Relaxed structures: In0.75Al0.25As/In0.1875Al0.8125As0.75Sb0.25 on In0.75Al0.25As(001)

Each layer is strained to the substrate's lattice, and an alloy is one quasirandom cell.

Bulk In0.1875Al0.8125As0.75Sb0.25, strained in its (001) plane (13 Al, 12 As, 3 In and 4 Sb atoms), relaxed in r2SCAN+rVV10:
32
Lattice="8.4584 0 0 0 8.4584 0 0 0 11.4732" pbc="T T T"
Al 0.095 8.41 0.622
Al 4.129 8.421 0.643
Al 0.008 4.291 0.697
Al 4.221 4.279 0.715
As 2.101 4.342 2.031
As 2.098 8.339 2.041
As 6.358 4.359 2.057
Sb 6.355 8.358 2.078
In 2.041 2.116 3.439
Al 2.103 6.329 3.52
In 6.443 2.218 3.591
Al 6.352 6.249 3.651
As 0.04 6.32 4.967
As 4.187 6.318 4.951
As 0.075 2.124 5.165
Sb 4.182 2.12 5.158
Al 0.106 4.273 6.417
Al 0.09 8.403 6.398
Al 4.12 4.38 6.494
Al 4.135 8.292 6.471
Sb 6.358 4.251 7.93
As 2.093 4.361 7.865
As 2.095 8.329 7.861
Sb 6.358 8.435 7.929
In 2.116 2.131 9.298
Al 2.095 6.331 9.33
Al 6.34 2.115 9.503
Al 6.356 6.344 9.509
As 0.048 6.331 10.747
As 4.179 6.332 10.745
As 4.266 2.133 10.876
As 8.419 2.134 10.871

A superlattice of the two layers (24 Al, 42 As, 24 In and 6 Sb atoms), relaxed in r2SCAN:
96
Lattice="8.4584 0 0 0 8.4584 0 0 0 35.1288" pbc="T T T"
In 0.036 4.278 0.745
In 4.229 8.299 0.719
In 0.005 8.39 0.689
Al 4.2 4.376 0.788
As 2.221 4.3 2.235
As 6.245 4.288 2.159
As 6.344 8.41 2.236
As 2.12 8.401 2.257
In 2.186 2.122 3.716
In 6.277 2.136 3.691
In 6.307 6.328 3.806
In 2.161 6.346 3.875
As 8.453 2.124 5.153
As 8.436 6.342 5.301
As 4.24 2.115 5.372
As 4.266 6.351 5.468
Al 4.251 4.203 6.742
Al 4.253 0.033 6.753
In 8.428 0.051 6.76
In 8.432 4.185 6.753
As 2.227 0.011 8.14
As 2.22 4.222 8.115
As 6.223 0.113 8.238
As 6.233 4.122 8.211
In 2.177 2.13 9.678
Al 6.285 2.132 9.669
In 2.18 6.331 9.667
In 6.286 6.335 9.661
As 8.356 2.113 11.012
As 0 6.354 11.118
As 4.34 2.214 11.19
As 4.238 6.255 11.296
In 8.438 0.039 12.627
In 8.424 4.2 12.606
In 4.248 0.039 12.68
Al 4.261 4.202 12.654
As 2.205 4.186 14.012
As 6.251 4.205 14.109
As 2.101 0.044 14.17
As 6.357 0.029 14.214
In 2.141 6.29 15.579
In 2.125 2.177 15.698
In 6.322 6.32 15.661
In 6.331 2.145 15.753
As 0.028 6.306 17.134
As 4.204 6.326 17.208
As 4.204 2.148 17.315
As 0.022 2.161 17.284
Al 0.094 8.405 18.452
Al 4.128 8.43 18.525
Al 0.004 4.297 18.575
Al 4.225 4.277 18.616
As 2.095 4.355 19.907
As 6.364 4.353 19.938
As 2.084 8.329 19.896
Sb 6.367 8.365 19.93
In 2.037 2.113 21.289
Al 2.098 6.335 21.389
In 6.452 2.212 21.46
Al 6.356 6.256 21.505
As 0.036 6.324 22.826
As 4.191 6.322 22.803
As 0.082 2.124 23.025
Sb 4.179 2.119 23.007
Al 0.089 8.405 24.247
Al 0.104 4.274 24.267
Al 4.121 4.381 24.339
Al 4.136 8.292 24.316
As 2.093 4.36 25.705
As 2.095 8.327 25.695
Sb 6.358 4.247 25.777
Sb 6.357 8.435 25.769
In 2.115 2.124 27.128
Al 2.094 6.335 27.158
Al 6.341 2.108 27.344
Al 6.358 6.347 27.346
As 0.054 6.338 28.577
As 4.172 6.332 28.563
As 4.261 2.124 28.7
As 8.423 2.119 28.706
Al 0.101 8.402 29.948
Al 4.12 8.413 29.937
Al 0.015 4.288 29.976
Al 4.211 4.276 29.989
As 2.102 4.33 31.316
As 6.355 4.361 31.295
As 2.115 8.332 31.368
Sb 6.336 8.34 31.372
In 2.057 2.121 32.755
In 6.419 2.231 32.826
Al 2.119 6.297 32.823
Al 6.332 6.212 32.92
As 4.202 6.199 34.249
As 0.021 6.303 34.188
As 0.03 2.127 34.388
Sb 4.212 2.215 34.457
